Relaxed point defects in Ag2BeSnS4 (I-4)

Each is one defect in a periodic cell, named by the atoms that it adds and removes. Nearby atoms may have rearranged, and its site needn't be the most stable one. Unless it was free, the lattice is the bulk crystal's, which may come from another functional.

One S vacancy (Ag12Be6S23Sn6, charge +2), loosely relaxed in r2SCAN+rVV10:
47
Lattice="-8.5671 2.8557 -5.1269 -2.8557 8.5671 5.1269 2.8557 8.5671 -5.1269" pbc="T T T"
Ag -5.827 8.349 -7.577
Be -2.594 10.979 -7.334
Ag -6.067 14.521 -7.323
S -4.233 10.109 -6.569
S -7.213 12.524 -6.556
S -7.477 6.879 -6.351
Sn -5.297 6.36 -5.626
Ag -8.497 14.274 -5.223
Ag -2.862 8.506 -5.081
Sn -5.644 11.431 -5.081
Sn -5.727 17.146 -5.116
S -4.398 12.969 -3.751
S -1.143 9.817 -3.748
S -6.88 9.893 -3.708
S -6.886 15.545 -3.728
S 1.223 7.14 -3.647
S -4.498 7.208 -3.571
Be 0.008 8.505 -2.58
Ag -2.803 11.343 -2.55
Ag -8.576 11.431 -2.604
Be -5.617 14.233 -2.633
Ag -2.84 5.573 -2.506
Be -5.735 8.604 -2.545
S -1.381 7.39 -1.468
S -6.99 13.107 -1.482
S -1.28 1.738 -1.406
S -4.492 3.983 -1.368
S -7.043 7.374 -1.421
S -10.112 9.813 -1.392
S -4.452 9.801 -1.385
S -1.276 13.083 -1.445
S -4.398 15.469 -1.411
Ag -0.439 16.891 -0.31
Sn -2.833 2.893 0.049
Ag -5.674 5.8 -0.015
Ag -0.053 5.939 0.045
Sn -2.869 8.615 -0.01
Ag -5.713 11.504 -0.025
Sn -2.851 14.223 -0.021
S -1.665 4.52 1.361
S -4.059 7.061 1.4
S -7.345 10.153 1.36
S -1.606 10.159 1.359
S -4.048 12.699 1.389
Be -2.835 11.4 2.477
Be -2.869 5.766 2.551
Ag -5.69 8.606 2.614

One S vacancy (Ag12Be6S23Sn6, charge -2), loosely relaxed in r2SCAN+rVV10:
47
Lattice="-8.5671 2.8557 -5.1269 -2.8557 8.5671 5.1269 2.8557 8.5671 -5.1269" pbc="T T T"
Ag -5.791 8.539 -7.805
Be -2.812 11.076 -7.54
S -7.303 6.966 -6.618
S -7.104 12.608 -6.641
S -4.206 10.055 -6.494
Sn -5.711 17.049 -5.186
Sn -5.693 11.385 -5.098
Ag -2.743 8.487 -4.951
Ag -2.788 14.101 -5.04
Ag -8.18 3.422 -4.934
Sn -6.162 5.517 -4.909
S -4.687 7.298 -3.892
S 1.267 7.378 -3.844
S -1.072 9.908 -3.765
S -6.926 15.527 -3.753
S -6.975 9.873 -3.733
S -4.561 12.934 -3.625
Ag -8.109 5.339 -2.838
Ag -3.004 5.706 -2.699
Be -5.715 8.547 -2.609
Be 0.017 8.567 -2.63
Ag -2.735 11.392 -2.635
Ag -8.574 11.436 -2.494
Be -5.807 14.255 -2.469
S -5.113 4.324 -2.057
S -6.958 7.319 -1.409
S -1.276 7.313 -1.441
S -4.42 9.761 -1.419
S -1.269 13.134 -1.377
S -4.398 15.474 -1.437
S -1.264 1.744 -1.334
S -7.177 13.175 -1.277
S -10.181 9.94 -1.146
Ag 0.047 11.323 -0.099
Ag -5.768 11.474 -0.073
Sn -2.888 3.345 -0.006
Sn -2.839 8.535 -0.046
Sn -2.84 14.313 0.013
Ag -0.139 5.543 0.072
S -1.658 10.125 1.343
S -3.988 6.956 1.393
S -7.371 10.035 1.37
S -4.078 12.741 1.363
S -1.416 4.405 1.895
Be -2.883 11.441 2.572
Be -2.722 5.79 2.687
Ag -5.583 8.621 2.654

One S vacancy (Ag12Be6S23Sn6, charge +1, atomic moments summing to 0.7 μB), loosely relaxed in r2SCAN+rVV10:
47
Lattice="-8.5671 2.8557 -5.1269 -2.8557 8.5671 5.1269 2.8557 8.5671 -5.1269" pbc="T T T"
Ag -5.946 8.407 -7.715
Ag -6.015 14.512 -7.354
Be -2.608 10.994 -7.326
S -4.22 10.094 -6.57
S -7.196 12.541 -6.577
S -7.468 6.76 -6.287
Sn -5.073 6.583 -5.778
Ag -8.512 14.245 -5.213
Ag -8.533 8.711 -5.131
Sn -5.635 11.417 -5.107
Sn 0.01 11.442 -5.076
Sn -5.749 17.142 -5.105
Ag -2.922 8.46 -4.932
S -4.385 12.981 -3.797
S 1.162 7.21 -3.707
S -1.181 9.837 -3.725
S -6.849 9.881 -3.711
S -6.897 15.53 -3.746
S -4.585 7.081 -3.428
Be -0.018 8.534 -2.564
Ag -8.571 11.431 -2.603
Be -5.64 14.165 -2.636
Ag -2.776 5.588 -2.519
Be -5.688 8.596 -2.536
Ag -2.839 11.37 -2.529
Ag -2.893 17.138 -2.53
S -6.983 13.057 -1.489
S -1.353 1.711 -1.443
S -4.464 3.975 -1.367
S -7.043 7.405 -1.406
S -1.334 7.399 -1.41
S -10.116 9.814 -1.401
S -4.452 9.816 -1.353
S -1.279 13.084 -1.428
S -4.437 15.462 -1.412
Ag -0.382 16.944 -0.313
Ag -5.641 5.81 -0.057
Sn -2.873 14.245 -0.05
Sn -2.866 8.623 -0.004
Ag -5.716 11.534 0.002
S -1.675 4.519 1.356
S -4.058 7.065 1.408
S -7.374 10.177 1.36
S -1.622 10.154 1.379
S -4.017 12.698 1.395
Be -2.822 11.411 2.537
Be -2.876 5.762 2.555

One Ag vacancy (Ag11Be6S24Sn6, charge -1), loosely relaxed in r2SCAN+rVV10:
47
Lattice="-8.5671 2.8557 -5.1269 -2.8557 8.5671 5.1269 2.8557 8.5671 -5.1269" pbc="T T T"
Ag -5.711 8.558 -7.695
S -7.193 12.672 -6.673
S -4.144 10.223 -6.553
S -7.262 6.901 -6.51
Sn -5.739 11.458 -5.211
Ag -8.505 14.213 -5.184
Sn -5.747 5.671 -5.063
Ag -2.85 8.578 -5.13
Ag -8.511 2.92 -5.041
Ag -8.612 8.511 -5.042
Sn 0.048 11.455 -5.05
S -6.88 9.879 -3.767
S -4.524 12.976 -3.754
S -6.898 15.581 -3.762
S -4.507 7.275 -3.734
S 1.187 7.265 -3.729
S -1.185 9.845 -3.728
S -6.942 4.223 -3.59
Be -5.713 2.858 -2.605
Be -5.73 8.556 -2.563
Ag -8.562 11.391 -2.565
Ag -2.841 11.438 -2.59
Be -5.726 14.27 -2.597
Ag -2.892 5.693 -2.529
Be 0.02 8.573 -2.532
S -7.086 7.327 -1.565
S -1.294 1.668 -1.379
S -4.411 4.013 -1.36
S -1.288 7.356 -1.39
S -10.158 9.78 -1.384
S -4.41 9.768 -1.421
S -7.031 13.099 -1.409
S -1.292 13.086 -1.4
S -4.423 15.457 -1.414
Ag -5.775 5.778 -0.075
Sn -8.54 8.53 -0.084
Sn -2.857 8.567 -0.006
Ag -5.72 11.435 -0.002
Sn -2.855 14.271 -0.001
S -4.062 6.995 1.384
S -7.378 10.099 1.376
S -1.652 10.132 1.393
S -4.053 12.715 1.416
S -1.6 4.338 1.55
Be -2.839 5.694 2.527
Ag -5.706 8.577 2.575
Be -2.85 11.416 2.578

One Sn vacancy (Ag12Be6S24Sn5, charge -4), loosely relaxed in r2SCAN+rVV10:
47
Lattice="-8.5671 2.8557 -5.1269 -2.8557 8.5671 5.1269 2.8557 8.5671 -5.1269" pbc="T T T"
Ag -5.709 11.385 -10.175
Be -2.847 11.309 -7.724
Ag -5.614 8.779 -7.412
Ag -5.798 14.054 -7.39
S -7.303 6.972 -6.558
S -4.195 10.55 -6.531
S -7.271 12.369 -6.443
Ag -3.174 8.756 -5.284
Sn -5.734 5.74 -5.177
Ag -8.382 14.146 -5.223
Sn -0.036 11.429 -5.088
Ag -8.455 8.724 -4.902
Ag -2.938 14.051 -4.907
S -6.868 4.169 -3.759
S -6.629 9.868 -3.806
S -1.292 9.854 -3.779
S -4.764 12.941 -3.776
S -4.511 7.222 -3.716
S 1.139 7.262 -3.699
S -6.941 15.661 -3.69
Ag -8.338 11.324 -2.856
Ag -3.034 11.521 -2.812
Ag -2.822 5.717 -2.555
Be -5.842 8.521 -2.615
Be -5.611 14.302 -2.639
Be -0.023 8.7 -2.523
Be 0.014 14.245 -2.542
Ag -2.882 17.097 -2.539
S -7.048 13.158 -1.485
S -1.305 1.669 -1.381
S -4.36 4.052 -1.449
S -7 7.253 -1.366
S -1.311 7.352 -1.397
S -4.4 9.691 -1.42
S -10.095 9.781 -1.432
S -1.274 13.032 -1.383
S -4.483 15.548 -1.298
Ag -5.682 11.495 -0.178
Sn -8.557 8.524 -0.04
Sn -2.85 8.56 0.013
Sn -2.838 14.302 -0.049
S -7.292 10.121 1.28
S -4.038 12.7 1.348
S -1.627 4.399 1.413
S -4.053 6.965 1.41
S -1.646 10.107 1.449
Be -2.847 11.431 2.558

One Sn vacancy (Ag12Be6S24Sn5, charge -3, atomic moments summing to 0.7 μB), loosely relaxed in r2SCAN+rVV10:
47
Lattice="-8.5671 2.8557 -5.1269 -2.8557 8.5671 5.1269 2.8557 8.5671 -5.1269" pbc="T T T"
Ag -5.704 11.404 -10.189
Be -2.848 11.315 -7.74
Ag -5.817 14.151 -7.488
Ag -5.614 8.665 -7.448
S -4.233 10.473 -6.585
S -7.29 6.942 -6.539
S -7.271 12.468 -6.467
Ag -3.102 8.785 -5.28
Sn -5.705 5.72 -5.154
Ag -8.434 14.207 -5.202
Sn -0.031 11.424 -5.104
Ag -8.48 8.676 -4.933
Ag -2.97 14.064 -4.917
S -6.703 9.879 -3.794
S -4.776 12.912 -3.779
S -6.866 4.172 -3.742
S -4.5 7.249 -3.733
S 1.175 7.266 -3.676
S -1.28 9.86 -3.749
S -6.905 15.618 -3.695
Ag -8.397 11.317 -2.782
Ag -3.008 11.541 -2.803
Be -5.81 8.537 -2.622
Be -5.603 14.287 -2.598
Ag -2.86 17.096 -2.558
Ag -2.852 5.715 -2.544
Be -0.009 8.663 -2.517
Be 0.004 14.252 -2.549
S -7.031 13.136 -1.469
S -1.3 1.665 -1.386
S -4.396 4.04 -1.433
S -6.976 7.264 -1.365
S -1.299 7.352 -1.392
S -4.386 9.714 -1.449
S -10.116 9.766 -1.414
S -1.299 13.047 -1.394
S -4.462 15.549 -1.3
Ag -5.666 11.476 -0.147
Sn -8.545 8.528 -0.035
Sn -2.852 8.568 -0.004
Sn -2.835 14.313 -0.004
S -7.287 10.124 1.294
S -1.642 4.404 1.408
S -4.052 6.962 1.383
S -1.648 10.105 1.439
S -4.041 12.71 1.37
Be -2.843 11.426 2.556

One interstitial S atom (Ag12Be6S25Sn6, charge -2), relaxed in r2SCAN+rVV10:
49
Lattice="-8.5671 2.8557 -5.1269 -2.8557 8.5671 5.1269 2.8557 8.5671 -5.1269" pbc="T T T"
Ag -5.717 9.008 -7.896
S -7.156 12.516 -6.657
S -7.021 7.219 -6.559
S -4.1 10.293 -6.452
Ag -8.126 14.505 -5.574
Sn -0.152 10.838 -5.323
Ag -3.116 14.107 -5.18
Sn -5.725 5.828 -5.066
Sn -5.793 11.343 -5.088
Ag -8.45 19.697 -5.018
Ag -2.848 8.696 -4.877
S 0.977 7.524 -3.792
S -7.001 4.245 -3.746
S -6.985 9.753 -3.743
S -4.753 13.027 -3.675
S -6.998 15.743 -3.732
S -4.471 7.221 -3.556
S -1.474 10.023 -3.299
Ag -2.934 16.175 -2.815
Ag -8.676 11.475 -2.75
Be -5.753 3.011 -2.567
Ag -8.59 5.867 -2.568
Be -5.723 8.572 -2.521
Be -5.936 14.328 -2.538
Be -0.267 8.657 -2.396
Ag -3.118 11.679 -2.352
Ag -2.692 5.614 -2.212
S -10.155 9.727 -1.62
S -4.474 4.05 -1.371
S -7.154 13.09 -1.386
S -1.345 13.198 -1.398
S -7.046 7.412 -1.348
S -4.549 9.804 -1.325
S -4.669 15.489 -1.3
S -1.362 7.475 -1.145
Ag -0.271 5.489 -0.005
Sn -8.62 8.7 -0.05
Sn -2.909 14.389 -0.013
Ag -5.721 11.606 0.07
Sn -2.987 8.802 0.274
S -3.92 6.626 0.985
S -1.278 10.404 1.012
S -1.839 4.103 1.303
S -7.499 10.228 1.384
S -3.889 12.795 1.463
S -4.511 9.749 2.189
Be -2.842 5.554 2.361
Be -2.298 11.621 2.382
S -3.19 10.303 3.65

One interstitial S atom (Ag12Be6S25Sn6, charge -1, atomic moments summing to 0.7 μB), loosely relaxed in r2SCAN+rVV10:
49
Lattice="-8.5671 2.8557 -5.1269 -2.8557 8.5671 5.1269 2.8557 8.5671 -5.1269" pbc="T T T"
Ag -5.67 8.868 -7.84
S -7.219 12.582 -6.595
S -7.098 7.192 -6.519
S -4.12 10.315 -6.489
Ag -8.365 14.416 -5.377
Sn -0.058 11.228 -5.268
Ag -3.098 14.158 -5.189
Sn -5.725 5.823 -5.078
Sn -5.779 11.381 -5.105
Ag -2.903 8.666 -4.993
Ag -8.454 19.764 -5.023
S -6.996 4.25 -3.752
S 1.057 7.414 -3.76
S -6.957 9.792 -3.748
S -4.673 12.987 -3.674
S -6.977 15.652 -3.721
S -4.481 7.259 -3.604
S -1.34 9.95 -3.549
Ag -2.905 16.091 -2.807
Be -5.769 2.977 -2.609
Ag -8.598 11.404 -2.63
Ag -8.547 5.786 -2.492
Be -5.714 8.593 -2.537
Be -0.159 8.637 -2.479
Ag -2.979 11.518 -2.496
Be -5.868 14.28 -2.54
Ag -2.687 5.724 -2.341
S -10.192 9.726 -1.561
S -4.471 4.134 -1.473
S -0.6 1.759 -1.404
S -7.035 7.447 -1.353
S -4.492 9.831 -1.367
S -7.123 13.098 -1.375
S -1.343 13.136 -1.439
S -4.632 15.443 -1.29
S -1.394 7.569 -1.23
Ag -0.229 5.703 -0.042
Sn -8.66 8.639 -0.033
Ag -5.742 11.543 0.037
Sn -2.879 14.335 -0.009
Sn -3.016 8.796 0.286
S -3.875 6.631 0.992
S -7.56 10.213 1.334
S -1.366 10.315 1.26
S -1.681 4.221 1.367
S -3.926 12.783 1.449
S -4.7 9.764 2.197
Be -2.836 5.582 2.427
Be -2.443 11.639 2.475

One interstitial Ag atom (Ag13Be6S24Sn6, charge +1), loosely relaxed in r2SCAN+rVV10:
49
Lattice="-8.5671 2.8557 -5.1269 -2.8557 8.5671 5.1269 2.8557 8.5671 -5.1269" pbc="T T T"
Ag -5.652 8.665 -7.744
Ag -5.703 14.34 -7.575
S -4.159 10.322 -6.553
S -7.188 7.048 -6.532
S -7.277 12.669 -6.516
Ag -2.925 14.102 -5.21
Sn -5.757 17.074 -5.184
Sn -5.712 5.787 -5.11
Ag -2.931 8.755 -5.064
Sn -5.746 11.442 -5.121
Ag -8.419 19.893 -5.024
S -6.944 4.28 -3.689
S -4.48 7.309 -3.699
S 1.202 7.325 -3.743
S -6.908 9.864 -3.725
S -1.166 9.91 -3.741
S -4.56 12.985 -3.682
S -6.925 15.58 -3.723
Ag -3.028 15.835 -2.929
Be -5.764 2.957 -2.584
Be -5.691 8.601 -2.574
Be 0.032 8.626 -2.583
Ag -8.607 11.391 -2.606
Ag -2.839 11.432 -2.583
Ag -2.802 5.798 -2.538
Be -5.799 14.25 -2.534
S -4.331 4.052 -1.47
S -6.94 7.397 -1.366
S -1.251 7.46 -1.426
S -10.14 9.753 -1.445
S -4.429 9.833 -1.4
S -7.118 13.08 -1.431
S -1.336 13.144 -1.445
S -1.048 1.75 -1.224
S -4.621 15.446 -1.232
Sn -2.783 8.704 -0.053
Ag -5.628 11.614 -0.067
Sn -2.804 2.909 0.04
Ag -0.036 5.762 -0.002
Ag -0.034 11.5 -0.03
Sn -2.856 14.312 0.036
S -3.848 6.881 1.117
S -7.578 10.312 1.16
S -1.59 4.418 1.447
S -1.623 10.191 1.431
S -4.009 12.755 1.465
Ag -5.563 9.933 2.275
Be -2.82 5.701 2.534
Be -2.747 11.525 2.617

One interstitial Be atom (Ag12Be7S24Sn6, charge +2), loosely relaxed in r2SCAN+rVV10:
49
Lattice="-8.5671 2.8557 -5.1269 -2.8557 8.5671 5.1269 2.8557 8.5671 -5.1269" pbc="T T T"
Ag -5.723 8.572 -7.795
Be -2.932 11.397 -7.748
Ag -5.695 14.239 -7.697
S -7.248 6.914 -6.554
S -4.162 10.214 -6.583
S -7.271 12.625 -6.541
Sn -5.687 5.682 -5.195
Sn -5.709 11.408 -5.161
Ag -8.512 8.511 -5.091
Ag -2.883 8.616 -5.133
Ag -8.546 14.25 -5.082
Sn -0.028 11.39 -4.882
Ag -8.399 19.606 -4.861
S -6.918 4.15 -3.784
S -4.503 7.234 -3.779
S -4.469 12.991 -3.812
S -6.869 15.604 -3.771
S 1.09 7.256 -3.713
S -6.871 9.854 -3.749
S -1.293 9.829 -3.63
Be -2.82 2.894 -2.703
Be -5.697 14.259 -2.658
Ag -2.805 5.886 -2.556
Be -5.676 8.548 -2.63
Ag -8.526 11.436 -2.636
Ag -2.882 16.952 -2.607
Be -0.038 8.57 -2.504
Ag -2.921 11.493 -2.491
Be 0.005 14.268 -2.521
S -1.507 1.759 -1.523
S -4.247 3.932 -1.525
S -6.942 7.314 -1.489
S -10.041 9.764 -1.461
S -6.979 13.07 -1.479
S -4.405 9.726 -1.424
S -1.292 13.08 -1.356
S -4.506 15.476 -1.415
S -1.247 7.361 -1.311
Sn -8.497 8.496 -0.109
Ag -5.71 11.41 -0.082
Sn -2.899 14.316 -0.074
Ag -5.648 5.739 -0.01
Sn -2.846 8.575 0.011
S -4.016 6.968 1.396
S -7.345 10.135 1.387
S -1.666 10.119 1.422
S -4.072 12.687 1.416
S -1.63 4.432 1.456
Be -2.79 11.432 2.56

One interstitial Sn atom (Ag12Be6S24Sn7, charge +4), loosely relaxed in r2SCAN+rVV10:
49
Lattice="-8.5671 2.8557 -5.1269 -2.8557 8.5671 5.1269 2.8557 8.5671 -5.1269" pbc="T T T"
Ag -5.668 8.536 -7.694
Ag -5.764 14.3 -7.639
S -7.459 7.046 -6.67
S -4.193 10.269 -6.599
S -7.286 12.595 -6.555
Sn -6.126 5.718 -5.224
Sn -5.721 17.077 -5.165
Ag -8.544 8.718 -5.091
Ag -2.861 8.806 -5.123
Sn 0.067 11.35 -5.121
Sn -5.693 11.467 -5.148
Ag -8.506 14.17 -5.046
Sn -2.832 5.766 -4.366
S -4.775 7.416 -4.038
S -7.021 4.132 -3.716
S 1.281 7.26 -3.721
S -6.872 9.903 -3.687
S -1.169 9.856 -3.715
S -4.496 12.999 -3.702
S -6.913 15.558 -3.704
Be -5.754 2.837 -2.65
Ag -8.555 11.438 -2.731
Be 0.037 8.56 -2.64
Ag -2.805 11.493 -2.626
Be -5.708 14.278 -2.616
Ag -2.856 17.075 -2.603
Be -5.75 8.598 -2.49
Ag -2.938 5.759 -1.642
S -1.317 1.614 -1.479
S -10.052 9.787 -1.465
S -4.322 9.763 -1.524
S -1.051 12.97 -1.541
S -4.453 3.961 -1.383
S -6.974 7.323 -1.413
S -1.297 7.448 -1.387
S -4.381 15.394 -1.265
S -7.006 13.183 -1.188
Ag -5.837 11.056 -0.063
Sn -2.444 14.247 -0.136
Ag -5.681 5.699 -0.011
Sn -2.89 8.648 0.052
S -3.885 12.53 0.955
S -1.568 4.409 1.307
S -4.029 6.988 1.404
S -7.415 10.024 1.46
S -1.664 10.175 1.465
Be -2.718 5.708 2.473
Be -2.942 11.427 2.547
Ag -2.843 8.528 5.045

One interstitial Sn atom (Ag12Be6S24Sn7, charge +2), relaxed in r2SCAN+rVV10:
49
Lattice="-8.5671 2.8557 -5.1269 -2.8557 8.5671 5.1269 2.8557 8.5671 -5.1269" pbc="T T T"
Ag -5.78 10.234 -8.03
Ag -5.754 14.31 -7.666
Be -2.832 11.412 -7.606
S -7.243 12.537 -6.603
S -4.077 10.191 -6.392
S -7.326 6.708 -6.345
Ag -2.75 8.431 -5.067
Sn -0.03 11.414 -5.129
Ag -2.844 14.233 -5.117
Sn -5.592 5.604 -4.997
Sn -5.757 11.377 -5.039
S 0.829 7.666 -4.201
S -6.748 15.298 -3.88
S -4.496 7.279 -3.695
S -6.956 9.818 -3.667
S -1.347 9.988 -3.695
S -4.5 12.934 -3.731
S -6.899 4.136 -3.614
Sn -9.084 16.169 -3.375
Ag -2.828 5.712 -2.571
Be -0.17 8.641 -2.626
Be -0.013 14.195 -2.616
Ag -2.919 17.028 -2.644
Be -5.73 8.531 -2.533
Ag -3.009 11.394 -2.481
Be -5.702 14.091 -2.507
Ag -8.656 11.301 -2.45
S -1.419 1.606 -1.478
S -1.334 13.003 -1.484
S -4.493 15.397 -1.475
S -4.383 4.072 -1.421
S -6.998 7.315 -1.396
S -1.283 7.357 -1.428
S -7.035 12.947 -1.376
S -10.212 9.645 -1.328
S -4.454 9.706 -1.342
Ag -11.196 11.663 -0.228
Ag -0.109 11.196 -0.135
Sn -2.933 14.211 -0.111
Ag 0.004 5.735 -0.009
Sn -2.87 8.489 -0.009
Sn -8.508 8.566 -0.03
Ag -5.694 11.36 0.109
S -1.639 4.39 1.364
S -4.05 6.951 1.413
S -1.676 10.04 1.446
S -4.024 12.703 1.428
S -7.412 10.091 1.454
Be -2.929 11.308 2.582

One interstitial Sn atom (Ag12Be6S24Sn7, charge +3, atomic moments summing to 0.8 μB), loosely relaxed in r2SCAN+rVV10:
49
Lattice="-8.5671 2.8557 -5.1269 -2.8557 8.5671 5.1269 2.8557 8.5671 -5.1269" pbc="T T T"
Ag -5.661 8.55 -7.715
Ag -5.756 14.294 -7.649
S -7.441 7.039 -6.681
S -4.187 10.255 -6.585
S -7.281 12.585 -6.571
Sn -6.091 5.763 -5.21
Ag -2.85 8.705 -5.166
Ag -8.519 8.7 -5.106
Sn 0.071 11.335 -5.129
Sn -5.707 11.452 -5.145
Ag -8.513 14.225 -5.126
Sn -5.716 17.079 -5.148
Sn -2.818 5.714 -4.279
S -4.796 7.464 -4.015
S -6.988 4.141 -3.726
S 1.259 7.246 -3.736
S -1.175 9.825 -3.743
S -6.913 9.942 -3.672
S -4.509 12.993 -3.725
S -6.911 15.551 -3.717
Ag -2.829 11.439 -2.663
Be -5.75 2.833 -2.637
Be 0.023 8.546 -2.636
Ag -8.543 11.447 -2.564
Be -5.707 14.272 -2.617
Ag -2.863 17.076 -2.58
Be -5.775 8.61 -2.52
S -1.091 12.978 -1.6
S -1.296 1.621 -1.492
Ag -2.975 5.76 -1.548
S -4.363 9.769 -1.493
S -6.989 7.338 -1.416
S -1.304 7.455 -1.37
S -10.08 9.758 -1.433
S -4.48 3.941 -1.33
S -4.374 15.377 -1.302
S -7.034 13.211 -1.244
Sn -2.472 14.228 -0.152
Ag -5.878 11.184 -0.091
Ag -5.679 5.754 0.023
Sn -2.871 8.681 0.054
S -3.812 12.461 0.934
S -1.567 4.403 1.291
S -4.003 7.017 1.404
S -7.401 10.044 1.451
S -1.585 10.15 1.465
Be -2.718 5.702 2.459
Be -2.884 11.408 2.513
Ag -2.849 8.546 5.067

One interstitial Sn atom (Ag12Be6S24Sn7, charge +1, atomic moments summing to 0.7 μB), relaxed in r2SCAN+rVV10:
49
Lattice="-8.5671 2.8557 -5.1269 -2.8557 8.5671 5.1269 2.8557 8.5671 -5.1269" pbc="T T T"
Ag -5.751 10.34 -7.978
Ag -5.764 14.274 -7.666
Be -2.806 11.439 -7.599
S -7.279 12.6 -6.53
S -7.42 6.663 -6.392
S -4.018 10.287 -6.31
Ag -8.519 8.63 -5.211
Sn -0.023 11.404 -5.15
Ag -2.689 8.41 -5.128
Ag -2.847 14.237 -5.117
Sn -5.672 17.076 -5.122
Sn -5.633 5.628 -5.045
Sn -5.757 11.429 -5.021
S 0.856 7.758 -4.182
S -6.735 15.246 -3.864
S -4.527 7.315 -3.764
S -6.974 9.851 -3.673
S -1.352 10.006 -3.706
S -4.48 12.948 -3.699
S -6.884 4.137 -3.637
Sn -9.027 16.325 -3.228
Ag -2.838 5.78 -2.618
Be -5.758 8.53 -2.563
Be -0.131 8.695 -2.63
Ag -2.956 16.924 -2.568
Ag -8.709 11.327 -2.456
Ag -3.047 11.356 -2.465
Be -5.648 14.109 -2.454
S -1.31 12.955 -1.626
S -1.44 1.542 -1.475
S -1.281 7.392 -1.465
S -4.351 4.103 -1.437
S -7.006 7.308 -1.409
S -4.488 9.682 -1.351
S -7.062 12.963 -1.4
S -10.193 9.597 -1.345
S -4.376 15.258 -1.329
Ag -11.172 11.613 -0.248
Ag -0.165 11.309 -0.109
Sn -2.875 8.49 -0.025
Ag -5.797 11.308 0.071
Sn -2.714 14.082 0.068
S -1.579 4.387 1.29
S -4.027 6.943 1.397
S -1.72 10.058 1.42
S -4.169 12.633 1.417
S -7.426 10.032 1.496
Be -2.839 5.579 2.458
Be -3.049 11.286 2.522

S in place of one Ag atom (Ag11Be6S25Sn6, charge +1), loosely relaxed in r2SCAN+rVV10:
48
Lattice="-8.5671 2.8557 -5.1269 -2.8557 8.5671 5.1269 2.8557 8.5671 -5.1269" pbc="T T T"
Ag -5.663 11.408 -10.182
S -6.379 13.954 -7.965
Ag -5.722 8.499 -7.678
S -4.172 10.255 -6.619
S -7.43 12.723 -6.613
S -7.275 6.91 -6.442
Ag -2.943 8.552 -5.22
Sn -0.059 11.272 -5.222
Sn -5.602 11.5 -5.157
Sn -5.663 5.712 -5.075
Ag -8.629 8.467 -4.963
Ag -8.607 14.376 -4.99
S -1.298 9.826 -3.758
S -6.85 9.935 -3.817
S -4.462 13.077 -3.773
S -6.789 4.087 -3.722
S -4.461 7.286 -3.692
S 1.194 7.272 -3.702
S -6.848 15.614 -3.75
Be -0.096 8.516 -2.658
Be -5.607 2.824 -2.601
Be -5.651 8.636 -2.573
Ag -8.496 11.408 -2.559
Ag -2.86 11.497 -2.574
Be -5.699 14.31 -2.569
Ag -2.83 5.744 -2.487
Be -0.019 14.342 -2.39
S -7.008 7.434 -1.587
S -1.241 1.605 -1.41
S -4.41 4.054 -1.38
S -10.074 9.788 -1.372
S -4.36 9.817 -1.401
S -6.984 13.117 -1.417
S -1.327 13.107 -1.354
S -4.391 15.492 -1.406
S -1.213 7.373 -1.303
Ag -5.754 5.862 -0.122
Sn -8.451 8.56 -0.046
Sn -2.835 8.603 0.02
Ag -5.701 11.471 0
Sn -2.9 14.285 0.053
S -3.957 6.906 1.342
S -7.263 10.075 1.418
S -1.63 10.123 1.457
S -4.056 12.716 1.465
S -1.767 4.249 1.551
Ag -5.607 8.473 2.524
Be -2.827 11.436 2.596

S in place of one Be atom (Ag12Be5S25Sn6, charge +2), loosely relaxed in r2SCAN+rVV10:
48
Lattice="-8.5671 2.8557 -5.1269 -2.8557 8.5671 5.1269 2.8557 8.5671 -5.1269" pbc="T T T"
Ag -5.605 8.74 -7.556
Ag -5.73 14.33 -7.635
S -7.165 6.922 -6.602
S -7.262 12.643 -6.507
S -4.012 10.265 -6.362
Sn -5.813 11.279 -5.18
Sn -5.801 5.708 -5.06
Ag -2.762 8.403 -5.075
Ag -3.006 14.2 -5.013
S -7.147 15.786 -3.9
S -6.964 4.153 -3.674
S -4.494 7.213 -3.727
S 1.301 7.302 -3.651
S -6.945 9.756 -3.731
S -1.153 9.846 -3.737
S -4.609 12.844 -3.529
Ag -8.702 11.304 -2.837
Be -5.709 8.503 -2.559
Be 0.035 8.575 -2.569
Be -5.717 2.924 -2.514
Ag -2.821 5.667 -2.541
Ag -2.723 11.332 -2.435
S -5.918 13.958 -2.38
S -4.401 9.745 -1.46
S -10.215 9.844 -1.478
S -1.341 13.148 -1.505
S -1.237 1.77 -1.402
S -1.254 7.355 -1.441
S -4.115 15.748 -1.441
S -4.447 4.126 -1.347
S -7.013 7.379 -1.341
S -7.13 12.643 -1.307
Ag -0.024 5.621 -0.064
Sn -2.827 8.533 -0.058
Sn -8.63 8.668 -0.09
Ag -0.078 11.479 -0.102
Ag -0.03 0.054 -0.009
Sn -2.854 2.887 -0.001
Sn -2.757 14.389 0.004
Ag -5.574 11.214 0.213
S -4.083 7.012 1.31
S -1.668 10.158 1.331
S -4.001 12.791 1.343
S -1.657 4.424 1.413
S -7.447 10.156 1.423
Ag -5.533 8.797 2.396
Be -2.877 5.75 2.48
Be -2.827 11.485 2.514
